Relaxed surfaces of CaNi2F6 (Pbcn)

Miller indices refer to the conventional cell with roughly a = 14.9 Å, b = 5.8 Å, c = 5.2 Å. A slab's termination, or an adsorbate's site, needn't be the most stable one. Unless it was free, the lattice is the bulk crystal's, which may come from another functional.

A (211) slab (16 Ca, 96 F and 32 Ni atoms), relaxed in r2SCAN with the first 68 atoms held:
144
Lattice="7.6948 0 0 -0.2673 16.4033 0 0 0 29.74" pbc="T T F"
F 5.502 14.769 11.66
F 7.034 8.923 11.838
Ni 2.965 4.944 11.976
F 7.363 6.411 11.955
Ni 5.615 7.488 12.017
F 5.522 11.716 12.041
F 4.223 8.865 12.051
F 2.715 14.019 12.421
Ca 5.497 1.866 12.464
Ni 7.249 15.424 12.516
F 3.799 0.392 12.561
F 3.629 3.213 12.608
Ca 1.931 1.739 12.705
Ni 7.606 4.584 12.653
F 4.445 5.99 12.748
F 1.638 8.293 13.128
F 2.937 11.144 13.118
Ni 1.545 12.521 13.152
F -0.202 13.597 13.214
Ni 4.196 15.065 13.193
F 0.127 11.085 13.331
F 0.033 2.773 13.539
F 1.658 5.239 13.509
F 0.947 16.224 13.638
Ni 6.186 12.162 13.829
F 5.831 16.08 13.806
F 5.737 7.768 14.014
Ca 3.506 9.167 14.162
F 6.436 4.818 14.303
F 4.705 13.388 14.262
Ca -0.06 9.039 14.403
F 5.404 10.438 14.551
Ni 4.955 6.044 14.736
F 5.31 2.126 14.759
F 2.5 1.982 14.927
F 3.414 15.433 15.026
F 1.788 12.967 15.056
F 3.32 7.121 15.234
Ni 6.946 3.141 15.372
F 3.649 4.609 15.351
Ni 1.901 5.685 15.413
F 0.509 7.062 15.447
F 1.808 9.913 15.437
F 6.696 12.216 15.817
Ca 1.783 0.064 15.86
Ni 3.535 13.622 15.912
F 7.61 1.41 16.004
Ni 3.892 2.782 16.049
F -0.182 14.993 15.957
F 0.732 4.187 16.144
Ca 5.645 16.34 16.101
F 5.619 6.49 16.524
F 6.918 9.341 16.515
Ni 5.526 10.718 16.548
F 3.779 11.795 16.61
Ni 0.482 13.262 16.59
F 4.108 9.283 16.727
F 4.014 0.971 16.935
F 5.639 3.437 16.905
F 4.928 14.421 17.034
Ni 2.472 10.359 17.225
F 2.117 14.278 17.202
F 2.023 5.966 17.41
Ca 7.487 7.364 17.559
F 2.722 3.015 17.699
F 0.992 11.585 17.659
Ca 3.921 7.237 17.799
F 1.69 8.635 17.948
F 6.033 8.146 7.612
F 5.094 5.495 8.065
F 2.222 5.441 8.176
Ni 4.683 9.302 8.172
F 3.529 2.543 8.303
F 1.831 0.121 8.36
F 3.253 7.989 8.405
F 3.146 10.456 8.371
F 0.247 10.391 8.606
Ni 6.62 6.611 8.66
Ni 1.654 9.177 8.703
F 7.51 2.171 8.941
Ca 1.612 3.581 9.103
F 7.382 4.889 9.093
F 6.321 15.77 9.085
Ni 3.432 0.825 9.226
Ni 3.61 6.212 9.226
Ca 5.599 3.451 9.251
F 0.443 7.689 9.353
F 6.619 12.95 9.644
Ni 0.412 0.409 9.701
F 5.355 10.06 9.762
Ni 5.306 14.298 9.774
F 3.524 15.387 9.817
F 3.819 12.929 10.001
F 5.31 7.026 10.113
F 3.76 4.479 10.204
F 4.929 1.556 10.263
F 2.03 1.54 10.433
Ni 2.281 14.02 10.502
F 1.817 9.516 10.635
Ca 7.222 11.061 10.609
F 2.453 6.596 10.893
F 0.75 15.158 10.852
Ca 3.661 10.88 11.01
F 1.443 12.285 11.105
F 1.321 3.948 11.358
Ni 0.97 7.826 11.351
F 6.241 3.763 11.48
F 7.376 0.81 11.603
F 1.642 0.229 18.125
Ni 1.24 4.222 18.139
F 6.452 0.224 18.305
F 7.379 13.66 18.373
F 5.812 11.146 18.452
F 7.31 5.359 18.677
Ni 3.255 1.342 18.835
F 7.614 2.827 18.788
F 5.781 8.112 18.81
Ni 5.828 3.876 18.885
F 4.459 5.325 18.861
F 3.004 10.434 19.237
Ni 0.255 0.96 19.338
Ni -0.174 11.902 19.347
Ca 5.532 14.708 19.288
F 4.741 2.39 19.453
F 3.767 13.242 19.466
Ca 1.81 14.57 19.467
F 3.606 15.967 19.588
F 1.888 4.683 19.926
Ni 1.806 8.983 19.873
Ni 4.536 11.525 19.939
F 3.184 7.634 19.971
F 0.148 10.068 20.121
F 1.871 1.577 20.235
F 0.407 7.614 20.179
F -0.111 15.618 20.244
F 1.234 12.672 20.374
F 6.057 12.644 20.517
Ni 6.373 8.66 20.556
F 5.929 4.377 20.864
Ca 3.818 5.637 20.974
F 5.066 9.975 20.986
Ca 0.139 5.544 21.061
F 5.802 7.007 21.423
F 1.987 5.905 22.209
